Relaxed structures from a DFT study of Mg on Ga's site at the As core of the 90° Shockley partial in GaAs (F-43m)

They can include metastable forms and reference structures, such as a clean host or a free molecule. Learned potentials proposed many of the starting structures, and made any amorphous part.

The defect in the dipole's cell (As288Ga287Mg, charge -3), relaxed in r2SCAN:
576
Lattice="19.6274 -19.6999 0.0151 21.968 19.6999 -0.0305 0 0 16.0337" pbc="T T T"
As 20.436 -16.827 0.04
Ga 22.721 -15.995 0.029
As 15.666 -13.548 0.023
As 22.624 -13.536 0.016
Ga 17.985 -12.723 0.023
As 17.962 -10.257 0.014
As 10.978 -10.244 0.03
Ga 13.31 -9.415 0.006
Ga 20.281 -9.438 0.008
As 20.321 -6.978 0.004
Ga 29.522 -6.175 -0.005
Ga 8.596 -6.112 0.025
Ga 15.699 -6.139 0.003
As 36.247 -3.812 0.011
As 8.505 -3.655 0.027
Ga 3.819 -2.867 0.037
Ga 18.185 -2.867 -0.004
As 18.527 -0.423 -0.005
As 38.272 -0.441 0.013
As 35.411 2.788 0.005
Ga 30.589 3.666 0.025
Ga 37.722 3.681 0.007
Ga 16.642 3.756 -0.008
As 30.587 6.146 0.03
As 16.712 6.19 -0.005
As 23.585 6.162 -0.01
Ga 19.007 6.995 -0.008
Ga 25.919 6.974 -0.007
Ga 32.935 6.961 0.005
As 19.025 9.439 0.001
As 25.949 9.438 -0.002
Ga 14.432 10.218 0.007
Ga 21.324 10.262 -0.003
Ga 28.273 10.269 0.007
As 14.408 12.649 0.038
As 21.287 12.713 0.005
As 28.246 12.733 0
Ga 16.699 13.462 0
Ga 23.588 13.54 0.002
As 23.486 15.993 0.007
Ga 18.861 16.796 0.007
As 3.493 -0.414 0.116
Ga 1.164 0.418 0.083
Ga 7.914 0.401 0.067
Ga 31.922 -2.971 0.184
Ga 13.887 0.622 0.268
As 32.516 -0.614 0.751
Ga 11.646 0.613 1.305
As 34.759 -0.638 1.831
Ga 12.177 -6.047 1.949
As 12.241 -3.564 1.856
As 28.765 -0.465 1.873
Ga 24.324 0.422 1.909
As 10.97 2.934 1.896
Ga 8.703 7.016 1.942
As 16.969 -16.827 2.038
Ga 19.27 -15.994 2.038
As 19.162 -13.538 2.025
As 26.045 -13.504 1.991
Ga 14.456 -12.76 2.027
Ga 21.466 -12.718 2.017
As 14.459 -10.269 2.017
As 21.435 -10.262 2.009
As 28.306 -10.256 1.981
Ga 30.616 -9.501 1.988
Ga 9.817 -9.384 2.037
Ga 16.792 -9.44 2.019
Ga 23.737 -9.432 2.003
As 30.61 -7.08 1.987
As 16.835 -6.968 2.021
As 23.768 -6.98 1.996
As 9.829 -6.891 2.025
Ga 19.171 -6.155 2.008
Ga 26.076 -6.167 1.984
As 5.033 -3.668 2.046
As 19.3 -3.694 2.01
As 26.168 -3.713 1.97
Ga 35.125 -3.055 2.036
Ga 21.638 -2.859 1.986
Ga 28.479 -2.922 1.966
Ga 14.682 -2.807 1.979
As 21.963 -0.411 1.974
Ga 17.497 0.413 2.025
Ga 39.286 0.417 2.034
As 4.241 2.872 2.018
As 17.716 2.871 1.997
As 24.635 2.871 1.972
Ga 34.133 3.537 2.008
Ga 20.021 3.7 1.996
Ga 27.017 3.657 1.971
Ga 6.492 3.756 1.97
Ga 13.213 3.824 1.965
As 27.089 6.137 1.991
As 34.091 6.057 2
As 13.271 6.241 1.993
As 20.128 6.156 1.998
Ga 15.577 6.99 2
Ga 22.44 6.985 1.997
Ga 29.431 6.97 2.034
As 15.582 9.422 2.011
As 22.475 9.442 2.004
As 29.457 9.454 2.017
Ga 17.874 10.243 2.011
Ga 24.791 10.27 2.004
As 17.834 12.684 2.022
As 24.765 12.73 2.009
Ga 20.117 13.523 2.01
Ga 27.082 13.571 2.012
As 20.011 15.972 2.016
Ga 22.287 16.813 2.009
As 21.981 19.271 2.025
Ga 32.904 -6.314 2.094
Ga 7.351 -2.79 2.077
As 15.209 -0.397 2.058
Ga 4.673 0.426 2.098
As 31.678 2.767 2.082
As 32.871 -3.901 2.194
As 7.053 -0.335 2.219
Ga 31.031 0.353 2.365
As 11.757 -0.358 3.635
Ga 11.193 -2.747 3.918
As 25.341 -0.424 3.949
Ga 27.656 0.383 3.866
Ga 9.859 3.805 3.927
As 9.847 6.234 3.938
As 20.431 -16.829 4.042
Ga 22.721 -15.999 4.036
As 15.663 -13.555 4.03
As 22.612 -13.547 4.022
Ga 17.983 -12.73 4.027
Ga 24.903 -12.723 4.01
As 10.979 -10.265 4.032
As 17.962 -10.266 4.019
As 24.86 -10.277 4.005
Ga 27.157 -9.476 3.99
Ga 13.3 -9.393 4.013
Ga 20.28 -9.446 4.012
As 20.32 -6.988 4.006
As 27.154 -7.046 3.99
As 13.321 -6.9 3.988
Ga 29.466 -6.329 3.989
Ga 22.634 -6.156 3.997
Ga 15.676 -6.111 4.023
Ga 8.676 -6 4.037
As 29.452 -3.92 3.961
As 22.752 -3.701 3.986
As 15.774 -3.643 4.029
As 8.706 -3.492 4.042
Ga 3.786 -2.874 4.037
Ga 25.069 -2.876 3.97
Ga 18.157 -2.85 4.012
As 3.451 -0.42 4.041
As 38.086 -0.438 3.975
Ga 1.125 0.414 4.039
Ga 14.055 0.399 4.045
Ga 20.864 0.418 4.01
Ga 35.686 0.375 3.991
As 28.148 2.819 3.999
As 35.4 2.834 4.01
As 14.285 2.873 3.954
As 21.154 2.869 3.994
As 7.576 2.999 3.998
Ga 16.581 3.687 3.996
Ga 23.491 3.697 3.983
Ga 37.73 3.678 4.003
As 16.682 6.141 4.004
As 23.598 6.161 3.994
Ga 32.939 6.933 4.013
Ga 12.138 7.021 3.995
Ga 18.982 6.966 4.004
Ga 25.932 6.982 3.993
As 12.13 9.443 3.997
As 19.01 9.417 4.013
As 25.973 9.455 4.002
Ga 14.443 10.193 4.028
Ga 21.309 10.252 4.008
Ga 28.301 10.31 4.015
As 21.272 12.705 4.015
As 28.308 12.793 4.01
Ga 16.686 13.489 4.035
Ga 23.572 13.533 4.009
As 23.461 15.986 4.013
Ga 18.843 16.811 4.014
As 36.226 -3.769 4.078
As 18.515 -0.406 4.069
Ga 30.573 3.615 4.086
As 30.588 6.107 4.052
As 14.424 12.61 4.066
Ga 31.676 -3.053 4.173
Ga 8.085 0.613 4.301
As 31.118 -0.65 4.62
Ga 10.319 0.607 5.335
As 28.849 -0.643 5.729
As 10.945 2.93 5.909
As 16.942 -16.835 6.048
Ga 19.251 -16.009 6.043
As 19.148 -13.55 6.035
As 26.04 -13.505 6.027
Ga 14.494 -12.718 6.036
Ga 21.455 -12.731 6.028
As 21.421 -10.274 6.02
As 28.304 -10.264 5.994
As 14.478 -10.243 6.015
Ga 30.608 -9.481 6.016
Ga 9.819 -9.4 6.038
Ga 16.807 -9.431 6.022
Ga 23.722 -9.449 6.007
As 30.594 -7.061 6.019
As 16.848 -6.969 6.012
As 23.744 -7 6.004
As 9.829 -6.904 6.037
Ga 19.181 -6.156 6.011
Ga 26.051 -6.206 5.996
Ga 12.174 -6.054 6.014
As 26.107 -3.762 5.983
As 5.006 -3.695 6.028
As 19.311 -3.7 6.002
As 12.229 -3.564 6.01
Ga 28.411 -3.045 5.953
Ga 21.649 -2.868 5.997
Ga 7.311 -2.809 6.024
As 34.719 -0.45 6.037
As 21.976 -0.421 6.002
Ga 24.297 0.429 5.976
Ga 39.218 0.402 6.006
As 4.231 2.876 6.028
As 17.694 2.865 6.006
As 24.621 2.876 5.993
Ga 13.235 3.721 5.968
Ga 20.014 3.684 5.996
Ga 26.987 3.686 5.983
Ga 6.494 3.756 6.026
As 20.124 6.144 6.004
As 34.145 6.137 6.021
As 13.259 6.168 5.986
As 27.08 6.154 6.003
Ga 8.706 7.002 5.959
Ga 15.558 6.964 6.012
Ga 22.438 6.972 5.998
Ga 29.428 6.968 6.039
As 15.576 9.401 6.032
As 22.471 9.431 6.007
As 29.456 9.451 6.021
Ga 17.866 10.238 6.018
Ga 24.786 10.255 6.005
As 17.83 12.682 6.034
As 24.755 12.714 6.007
Ga 20.11 13.535 6.017
Ga 27.067 13.553 6.004
As 20.003 15.989 6.023
Ga 22.283 16.826 6.015
As 21.967 19.283 6.007
Ga 32.892 -6.282 6.067
As 32.836 -3.867 6.125
Ga 35.038 -2.902 6.055
Ga 14.639 -2.78 6.057
As 6.763 -0.398 6.101
Ga 4.484 0.414 6.07
Ga 17.322 0.42 6.067
As 31.88 2.837 6.093
Ga 34.224 3.661 6.054
As 14.928 -0.329 6.197
Ga 32.38 0.422 6.362
As 10.206 -0.384 7.641
Ga 10.817 -2.772 7.918
As 25.484 -0.426 7.915
Ga 27.886 0.398 7.857
Ga 9.872 3.777 7.928
As 20.423 -16.831 8.049
Ga 22.71 -16.003 8.041
As 15.665 -13.549 8.046
As 22.613 -13.547 8.032
Ga 17.982 -12.724 8.042
Ga 24.893 -12.689 8.019
As 10.98 -10.262 8.047
As 17.96 -10.258 8.032
As 24.861 -10.251 8.014
Ga 27.164 -9.456 7.998
Ga 13.31 -9.423 8.025
Ga 20.278 -9.441 8.026
As 20.316 -6.981 8.021
As 27.168 -7.022 8.003
As 13.352 -6.946 7.996
Ga 22.634 -6.156 8.013
Ga 29.468 -6.242 8.018
Ga 8.597 -6.113 8.04
Ga 15.7 -6.142 8.02
As 29.485 -3.819 7.993
As 8.507 -3.656 8.043
As 15.829 -3.685 8.012
As 22.756 -3.697 8.006
Ga 3.815 -2.864 8.044
Ga 18.19 -2.87 8.013
Ga 25.079 -2.868 7.993
As 18.532 -0.425 8.011
As 38.163 -0.434 8.033
Ga 20.855 0.417 7.992
As 28.187 2.845 7.96
As 7.63 2.881 8.006
As 21.142 2.867 8.003
As 14.361 3.004 8.005
Ga 23.477 3.7 7.997
Ga 37.719 3.681 8.036
Ga 16.643 3.755 8.012
As 30.598 6.102 8.036
As 9.841 6.209 7.96
As 16.712 6.188 8.018
As 23.585 6.158 8.006
Ga 32.942 6.936 8.037
Ga 12.139 6.99 7.987
Ga 19.007 6.993 8.009
Ga 25.918 6.971 8.009
As 12.133 9.417 7.994
As 19.026 9.436 8.017
As 25.949 9.436 8.013
Ga 14.43 10.223 8.031
Ga 21.323 10.265 8.011
Ga 28.272 10.271 8.022
As 21.284 12.717 8.015
As 28.247 12.734 8.014
Ga 16.666 13.52 8.025
Ga 23.585 13.543 8.012
As 23.483 15.996 8.011
Ga 18.823 16.814 8.024
As 36.189 -3.739 8.055
Ga 31.75 -2.989 8.123
As 3.469 -0.413 8.108
Ga 35.791 0.316 8.129
Ga 1.128 0.411 8.056
Ga 7.917 0.401 8.081
As 35.417 2.799 8.05
Ga 30.604 3.604 8.079
As 14.396 12.655 8.067
Ga 13.887 0.623 8.286
As 32.247 -0.682 8.452
Ga 11.646 0.615 9.323
As 12.242 -3.565 9.873
As 28.725 -0.477 9.93
Ga 24.332 0.417 9.939
As 10.97 2.936 9.914
As 19.161 -13.542 10.042
As 26.044 -13.505 10.007
Ga 21.463 -12.722 10.034
As 14.461 -10.271 10.037
As 21.431 -10.266 10.027
As 28.307 -10.254 9.998
Ga 30.618 -9.491 10.009
Ga 9.818 -9.387 10.05
Ga 16.792 -9.44 10.039
Ga 23.732 -9.437 10.022
As 30.611 -7.072 10.007
As 16.836 -6.968 10.039
As 23.759 -6.987 10.017
As 9.829 -6.893 10.039
Ga 19.173 -6.155 10.028
Ga 26.064 -6.177 10.007
Ga 12.178 -6.048 9.965
As 19.303 -3.694 10.03
As 26.153 -3.726 10.001
Ga 21.643 -2.86 10.011
Ga 28.459 -2.93 9.999
Ga 14.683 -2.808 9.995
As 21.968 -0.413 9.994
Ga 17.499 0.411 10.042
Ga 39.305 0.41 10.015
As 4.236 2.872 10.03
As 17.717 2.869 10.015
As 24.637 2.868 9.989
Ga 20.022 3.698 10.012
Ga 27.018 3.658 9.995
Ga 6.489 3.755 9.985
Ga 13.212 3.827 9.983
As 34.097 6.04 10.036
As 27.09 6.137 10.003
As 13.271 6.244 10.012
As 20.13 6.153 10.013
Ga 8.702 7.018 9.96
Ga 15.575 6.997 10.02
Ga 22.441 6.985 10.012
Ga 29.435 6.964 10.035
As 15.579 9.43 10.033
As 22.475 9.443 10.017
As 29.458 9.45 10.022
Ga 17.871 10.251 10.017
Ga 24.79 10.272 10.017
As 17.831 12.692 10.017
As 24.764 12.732 10.02
Ga 20.115 13.529 10.018
Ga 27.08 13.574 10.024
As 20.011 15.975 10.013
Ga 22.286 16.813 10.01
As 21.996 19.271 10.013
As 16.964 -16.832 10.061
Ga 19.261 -15.999 10.054
Ga 14.455 -12.763 10.053
Ga 32.89 -6.23 10.099
As 32.859 -3.815 10.141
As 5.03 -3.666 10.056
Ga 7.348 -2.789 10.09
Ga 35.095 -2.839 10.073
As 34.664 -0.451 10.138
As 15.21 -0.398 10.074
Ga 4.66 0.425 10.097
As 31.701 2.724 10.11
Ga 34.156 3.507 10.073
As 7.044 -0.334 10.227
Ga 31.039 0.29 10.276
As 11.756 -0.358 11.651
Ga 11.191 -2.747 11.933
Ga 27.655 0.391 11.916
Ga 9.857 3.808 11.944
As 22.614 -13.547 12.039
Ga 17.991 -12.723 12.045
Ga 24.904 -12.721 12.027
As 10.979 -10.257 12.048
As 17.968 -10.261 12.038
As 24.864 -10.275 12.022
Ga 27.16 -9.47 12.007
Ga 13.301 -9.388 12.029
Ga 20.284 -9.442 12.032
As 20.324 -6.984 12.027
As 27.16 -7.041 12.009
As 13.322 -6.896 12.005
Ga 29.469 -6.31 12.006
Ga 22.637 -6.153 12.02
Ga 15.677 -6.109 12.04
As 29.481 -3.906 11.983
As 36.255 -3.769 12.028
As 22.759 -3.699 12.014
As 15.775 -3.642 12.047
Ga 3.786 -2.875 12.049
Ga 25.078 -2.876 12.005
Ga 18.158 -2.849 12.03
As 3.461 -0.42 12.05
As 25.344 -0.424 11.984
Ga 35.984 0.335 11.987
Ga 1.139 0.415 12.038
Ga 20.865 0.419 12.028
As 28.151 2.829 12.014
As 14.285 2.873 11.97
As 21.155 2.87 12.011
As 7.574 3.001 12.014
Ga 16.581 3.688 12.012
Ga 23.492 3.698 11.999
Ga 37.723 3.685 12.034
As 16.682 6.142 12.019
As 30.584 6.125 12.048
As 9.848 6.239 11.956
As 23.599 6.162 12.009
Ga 32.938 6.943 12.028
Ga 12.139 7.029 12.014
Ga 18.983 6.966 12.015
Ga 25.934 6.986 12.006
As 19.012 9.417 12.018
As 12.132 9.453 12.016
As 25.972 9.459 12.015
Ga 14.437 10.232 12.04
Ga 21.31 10.253 12.02
Ga 28.302 10.309 12.024
As 21.273 12.705 12.023
As 28.306 12.793 12.021
Ga 16.696 13.503 12.027
Ga 23.573 13.533 12.022
As 23.461 15.986 12.02
Ga 18.877 16.81 12.029
As 20.431 -16.829 12.057
Ga 22.72 -16 12.052
As 15.678 -13.548 12.051
Ga 8.674 -5.998 12.05
As 8.702 -3.49 12.056
Ga 31.704 -3.003 12.144
As 18.516 -0.406 12.086
As 38.316 -0.436 12.053
Ga 14.054 0.399 12.061
As 35.431 2.799 12.077
Ga 30.578 3.638 12.088
As 14.418 12.657 12.067
Ga 8.076 0.613 12.314
As 31.294 -0.617 12.568
Ga 10.314 0.605 13.348
As 28.954 -0.598 13.721
As 10.943 2.929 13.924
As 26.044 -13.5 14.044
Ga 14.498 -12.705 14.047
Ga 21.465 -12.723 14.046
As 21.431 -10.265 14.038
As 28.313 -10.251 14.011
As 14.482 -10.232 14.032
Ga 30.615 -9.461 14.034
Ga 16.81 -9.425 14.039
Ga 23.733 -9.437 14.025
As 16.851 -6.964 14.03
As 23.762 -6.987 14.024
As 30.615 -7.036 14.032
Ga 19.183 -6.153 14.029
Ga 26.071 -6.185 14.015
Ga 12.173 -6.05 14.029
As 5.003 -3.695 14.045
As 19.311 -3.698 14.022
As 26.159 -3.741 14.009
As 12.228 -3.561 14.026
Ga 28.467 -2.98 13.964
Ga 21.647 -2.865 14.017
Ga 35.149 -2.942 14.034
Ga 7.308 -2.808 14.041
As 34.924 -0.536 13.964
As 21.972 -0.418 14.024
Ga 24.292 0.433 13.999
As 4.231 2.878 14.045
As 17.695 2.866 14.021
As 24.621 2.88 14.01
Ga 13.233 3.72 13.984
Ga 20.015 3.688 14.012
Ga 26.987 3.695 13.992
Ga 34.185 3.689 14.045
Ga 6.495 3.759 14.043
As 20.124 6.148 14.019
As 13.259 6.168 14.001
As 27.079 6.162 14.018
As 34.15 6.162 14.039
Ga 8.709 7.011 13.977
Ga 15.556 6.971 14.023
Ga 22.439 6.975 14.013
Ga 29.427 6.978 14.044
As 15.575 9.41 14.037
As 22.471 9.433 14.022
As 29.454 9.459 14.034
Ga 17.872 10.23 14.025
Ga 24.787 10.257 14.021
As 17.842 12.669 14.025
As 24.753 12.716 14.024
Ga 20.123 13.524 14.034
Ga 27.066 13.552 14.021
As 20.027 15.973 14.037
Ga 22.304 16.819 14.037
As 16.966 -16.835 14.071
Ga 19.264 -16.001 14.066
As 19.161 -13.542 14.053
Ga 9.817 -9.39 14.051
As 9.827 -6.896 14.052
Ga 32.906 -6.229 14.085
As 32.891 -3.804 14.127
Ga 14.638 -2.778 14.073
As 6.759 -0.398 14.12
Ga 4.478 0.414 14.091
Ga 17.321 0.421 14.083
Ga 39.375 0.416 14.051
As 31.823 2.914 14.094
As 22.075 19.283 14.055
As 14.928 -0.328 14.213
Mg 32.632 0.502 14.425
As 10.204 -0.384 15.656
Ga 27.909 0.406 15.817
Ga 10.815 -2.771 15.934
As 25.494 -0.415 15.933
Ga 35.947 0.326 15.944
Ga 9.872 3.776 15.944
Ga 24.905 -12.674 16.036
As 24.881 -10.23 16.031
Ga 27.187 -9.424 16.014
As 27.213 -6.979 16.019
As 13.352 -6.94 16.013
Ga 22.639 -6.151 16.027
As 15.827 -3.682 16.029
As 22.764 -3.693 16.021
As 29.598 -3.723 16.011
Ga 25.088 -2.855 15.999
Ga 20.848 0.422 16.008
As 7.629 2.882 16.023
As 21.141 2.871 16.021
As 28.186 2.859 15.972
As 14.36 3.003 16.02
Ga 23.477 3.704 16.012
As 9.841 6.209 15.975
Ga 12.14 6.988 16.002
As 12.135 9.416 16.007
